Relaxed crystal structures

TiVReOs (F-43m), relaxed in r2SCAN:
{"group": "F-43m", "cell": {"a": 6.098}, "sites": [["Ti", "4a", 0, 0, 0], ["V", "4b", 0.5, 0.5, 0.5], ["Re", "4c", 0.25, 0.25, 0.25], ["Os", "4d", 0.75, 0.75, 0.75]]}

TiIr3 (Pm-3m), relaxed in PBEsol:
{"group": "Pm-3m", "cell": {"a": 3.833}, "sites": [["Ti", "1a", 0, 0, 0], ["Ir", "3c", 0, 0.5, 0.5]]}

TiAl3 (I4/mmm), relaxed in PBEsol:
{"group": "I4/mmm", "cell": {"a": 3.816, "c": 8.553}, "sites": [["Ti", "2a", 0, 0, 0], ["Al", "2b", 0, 0, 0.5], ["Al", "4d", 0, 0.5, 0.25]]}
